Relaxed structures: P63/mmc WSe2(0001) on P-3m1 La2O3(0001)

9 cells of WSe2(0001) on 7 of La2O3(0001), with [2-1-10] along [5-4-10]; the film is strained by +4.9% and +4.9% in the plane and −2.1% along its normal. The learned potential PET-MAD placed the film on the substrate, for up to three pairs of terminations. DFT then relaxed up to 6 Å on each side of the interface, with the rest of the substrate held and the rest of the film rigid, and the same atoms of each slab alone.

The interface (42 La, 63 O, 72 Se and 36 W atoms), relaxed in r2SCAN+rVV10:
213
Lattice="-1.9621 10.1951 0 -7.8482 -6.7967 0 0 0 56" pbc="T T F"
O -7.849 -4.535 6.954
O -5.888 -1.136 6.954
O -1.963 -1.136 6.954
O -7.849 2.262 6.954
O -3.925 2.262 6.954
O -5.887 5.66 6.954
O -1.963 5.66 6.954
La -7.851 -2.271 7.582
La -3.927 -2.271 7.582
La -5.889 1.127 7.582
La -1.965 1.127 7.582
La -7.851 4.525 7.582
La -3.927 4.525 7.582
La -1.965 7.924 7.582
O -7.846 -6.79 9.117
O -5.883 -3.392 9.117
O -7.846 0.007 9.117
O -3.921 0.007 9.117
O -5.883 3.405 9.117
O -1.959 3.405 9.117
O -3.921 6.803 9.117
La -7.851 -4.533 10.611
La -5.889 -1.135 10.611
La -1.965 -1.135 10.611
La -7.851 2.263 10.611
La -3.927 2.263 10.611
La -5.889 5.662 10.611
La -1.965 5.662 10.611
O -7.846 -2.265 11.284
O -3.922 -2.265 11.284
O -5.884 1.134 11.284
O -1.96 1.134 11.284
O -7.846 4.532 11.284
O -3.922 4.532 11.284
O -1.96 7.93 11.284
O -7.848 -4.531 13.05
O -5.886 -1.133 13.05
O -1.962 -1.133 13.05
O -7.848 2.266 13.05
O -3.924 2.266 13.05
O -5.886 5.664 13.05
O -1.962 5.664 13.05
La -7.848 -2.266 13.709
La -3.924 -2.266 13.709
La -5.886 1.133 13.709
La -1.962 1.133 13.709
La -7.848 4.531 13.709
La -3.924 4.531 13.709
La -1.962 7.929 13.709
O -5.886 -3.398 15.199
O -7.848 0 15.199
O -3.924 0 15.199
O 0 0 15.199
O -5.886 3.398 15.199
O -1.962 3.398 15.199
O -3.924 6.797 15.199
La -7.848 -4.531 16.69
La -5.886 -1.133 16.69
La -1.962 -1.133 16.69
La -7.848 2.266 16.69
La -3.924 2.266 16.69
La -5.886 5.664 16.69
La -1.962 5.664 16.69
O -7.848 -2.266 17.348
O -3.924 -2.266 17.348
O -5.886 1.133 17.348
O -1.962 1.133 17.348
O -7.848 4.531 17.348
O -3.924 4.531 17.348
O -1.962 7.929 17.348
O -7.849 -4.531 19.137
O -5.889 -1.134 19.102
O -1.964 -1.134 19.134
O -7.847 2.27 19.127
O -3.913 2.264 19.129
O -5.891 5.657 19.139
O -1.965 5.673 19.136
La -7.842 -2.256 19.787
La -3.939 -2.261 19.786
La -5.881 1.122 19.786
La -1.961 1.127 19.794
La -7.855 4.528 19.793
La -3.923 4.526 19.786
La -1.957 7.939 19.79
O -9.806 3.39 21.236
O -5.903 -3.348 21.262
O -7.802 0.013 21.267
O -3.969 -0.032 21.261
O -5.856 3.364 21.279
O -1.96 3.422 21.275
O -3.946 6.799 21.291
La -7.859 -4.514 22.742
La -1.964 -1.153 22.759
La -5.885 -1.127 22.798
La -7.831 2.261 22.761
La -3.949 2.276 22.778
La -5.87 5.683 22.772
La -1.968 5.651 22.776
O -1.975 1.111 23.293
O -7.851 4.559 23.292
O -1.935 7.925 23.333
O -7.868 -2.261 23.378
O -3.922 -2.266 23.399
O -5.88 1.138 23.414
O -3.931 4.534 23.393
Se -6.727 -2.925 26.314
Se -4.125 -0.623 26.306
Se -7.418 0.489 26.305
Se -1.491 1.642 26.331
Se -4.778 2.759 26.31
Se -8.063 3.868 26.331
Se -2.161 5.03 26.312
Se -5.44 6.145 26.312
Se -2.845 8.44 26.323
W -5.434 -4.432 27.93
W -2.836 -2.146 27.923
W -6.09 -1.017 27.912
W -0.21 0.117 27.945
W -3.468 1.256 27.924
W -6.745 2.367 27.924
W -0.844 3.523 27.93
W -4.125 4.644 27.919
W -1.524 6.92 27.922
Se -6.731 -2.903 29.535
Se -4.136 -0.632 29.529
Se -7.403 0.484 29.529
Se -1.511 1.639 29.546
Se -4.781 2.757 29.53
Se -8.049 3.877 29.546
Se -2.166 5.03 29.53
Se -5.435 6.152 29.53
Se -2.838 8.421 29.541
Se -5.442 -4.414 32.76
Se -2.826 -2.148 32.76
Se -6.096 -1.016 32.76
Se -0.21 0.117 32.76
Se -3.48 1.25 32.76
Se -6.75 2.383 32.76
Se -0.864 3.516 32.76
Se -4.134 4.649 32.76
Se -1.518 6.914 32.76
W -6.749 -2.904 34.374
W -4.133 -0.638 34.374
W -7.403 0.494 34.374
W -1.517 1.627 34.374
W -4.787 2.76 34.374
W -8.057 3.893 34.374
W -2.171 5.026 34.374
W -5.441 6.158 34.374
W -2.825 8.424 34.374
Se -5.442 -4.415 35.988
Se -2.826 -2.149 35.988
Se -6.096 -1.016 35.988
Se -0.21 0.117 35.988
Se -3.48 1.249 35.988
Se -6.751 2.382 35.988
Se -0.864 3.515 35.988
Se -4.135 4.648 35.988
Se -1.518 6.913 35.988
Se -6.748 -2.904 39.166
Se -4.132 -0.639 39.166
Se -7.402 0.494 39.166
Se -1.516 1.627 39.166
Se -4.786 2.759 39.166
Se -8.056 3.892 39.166
Se -2.17 5.025 39.166
Se -5.441 6.158 39.166
Se -2.824 8.423 39.166
W -5.441 -4.415 40.779
W -2.825 -2.149 40.779
W -6.095 -1.016 40.779
W -0.209 0.116 40.779
W -3.479 1.249 40.779
W -6.749 2.382 40.779
W -0.863 3.515 40.779
W -4.133 4.648 40.779
W -1.517 6.913 40.779
Se -6.749 -2.905 42.392
Se -4.133 -0.639 42.392
Se -7.403 0.493 42.392
Se -1.517 1.626 42.392
Se -4.787 2.759 42.392
Se -8.057 3.892 42.392
Se -2.171 5.025 42.392
Se -5.441 6.157 42.392
Se -2.825 8.423 42.392
Se -5.437 -4.411 45.746
Se -2.821 -2.145 45.746
Se -6.091 -1.012 45.746
Se -0.205 0.12 45.746
Se -3.475 1.253 45.746
Se -6.745 2.386 45.746
Se -0.859 3.519 45.746
Se -4.129 4.652 45.746
Se -1.513 6.917 45.746
W -6.745 -2.902 47.354
W -4.129 -0.636 47.354
W -7.399 0.496 47.354
W -1.513 1.629 47.354
W -4.783 2.762 47.354
W -8.053 3.895 47.354
W -2.167 5.027 47.354
W -5.437 6.16 47.354
W -2.821 8.426 47.354
Se -5.436 -4.413 48.967
Se -2.821 -2.147 48.967
Se -6.091 -1.014 48.967
Se -0.204 0.118 48.967
Se -3.474 1.251 48.967
Se -6.745 2.384 48.967
Se -0.858 3.517 48.967
Se -4.128 4.649 48.967
Se -1.512 6.915 48.967

The strained slab of P63/mmc WSe2(0001) alone (72 Se and 36 W atoms), relaxed in r2SCAN+rVV10:
108
Lattice="-1.9621 10.1951 0 -7.8482 -6.7967 0 0 0 35.84" pbc="T T F"
Se -6.759 -2.9 6.569
Se -4.143 -0.635 6.569
Se -7.413 0.498 6.569
Se -1.527 1.631 6.569
Se -4.797 2.764 6.569
Se -8.067 3.896 6.569
Se -2.181 5.029 6.569
Se -5.451 6.162 6.569
Se -2.835 8.428 6.569
W -5.451 -4.411 8.179
W -2.835 -2.145 8.179
W -6.105 -1.012 8.18
W -0.219 0.121 8.179
W -3.489 1.253 8.179
W -6.759 2.386 8.179
W -0.873 3.519 8.179
W -4.143 4.652 8.179
W -1.527 6.917 8.179
Se -6.759 -2.901 9.792
Se -4.143 -0.635 9.792
Se -7.413 0.498 9.792
Se -1.527 1.631 9.792
Se -4.797 2.764 9.792
Se -8.067 3.896 9.792
Se -2.181 5.029 9.792
Se -5.451 6.162 9.792
Se -2.835 8.427 9.792
Se -5.465 -4.407 13.105
Se -2.849 -2.142 13.105
Se -6.119 -1.009 13.105
Se -0.233 0.124 13.105
Se -3.503 1.257 13.105
Se -6.773 2.389 13.105
Se -0.887 3.522 13.105
Se -4.157 4.655 13.105
Se -1.541 6.921 13.105
W -6.772 -2.897 14.719
W -4.156 -0.632 14.719
W -7.426 0.501 14.719
W -1.54 1.634 14.719
W -4.81 2.767 14.719
W -8.08 3.899 14.719
W -2.194 5.032 14.719
W -5.464 6.165 14.719
W -2.848 8.431 14.719
Se -5.465 -4.408 16.332
Se -2.849 -2.142 16.332
Se -6.12 -1.01 16.332
Se -0.233 0.123 16.332
Se -3.503 1.256 16.332
Se -6.774 2.389 16.332
Se -0.887 3.522 16.332
Se -4.157 4.654 16.332
Se -1.541 6.92 16.332
Se -6.771 -2.898 19.511
Se -4.155 -0.632 19.511
Se -7.426 0.5 19.511
Se -1.539 1.633 19.511
Se -4.809 2.766 19.511
Se -8.079 3.899 19.511
Se -2.193 5.032 19.511
Se -5.463 6.164 19.511
Se -2.847 8.43 19.511
W -5.464 -4.408 21.124
W -2.848 -2.143 21.124
W -6.118 -1.01 21.124
W -0.232 0.123 21.124
W -3.502 1.256 21.124
W -6.772 2.389 21.124
W -0.886 3.521 21.124
W -4.156 4.654 21.124
W -1.54 6.92 21.124
Se -6.772 -2.898 22.737
Se -4.156 -0.633 22.737
Se -7.426 0.5 22.737
Se -1.54 1.633 22.737
Se -4.81 2.766 22.737
Se -8.08 3.899 22.737
Se -2.194 5.031 22.737
Se -5.464 6.164 22.737
Se -2.848 8.43 22.737
Se -5.46 -4.404 26.09
Se -2.844 -2.139 26.09
Se -6.114 -1.006 26.09
Se -0.228 0.127 26.09
Se -3.498 1.26 26.09
Se -6.768 2.393 26.09
Se -0.882 3.525 26.09
Se -4.152 4.658 26.09
Se -1.536 6.924 26.09
W -6.768 -2.896 27.699
W -4.152 -0.63 27.699
W -7.422 0.503 27.699
W -1.536 1.636 27.699
W -4.806 2.768 27.699
W -8.076 3.901 27.699
W -2.19 5.034 27.699
W -5.46 6.167 27.699
W -2.844 8.432 27.699
Se -5.46 -4.406 29.312
Se -2.844 -2.141 29.312
Se -6.114 -1.008 29.312
Se -0.227 0.125 29.312
Se -3.497 1.258 29.312
Se -6.768 2.391 29.312
Se -0.881 3.523 29.312
Se -4.152 4.656 29.312
Se -1.535 6.922 29.312
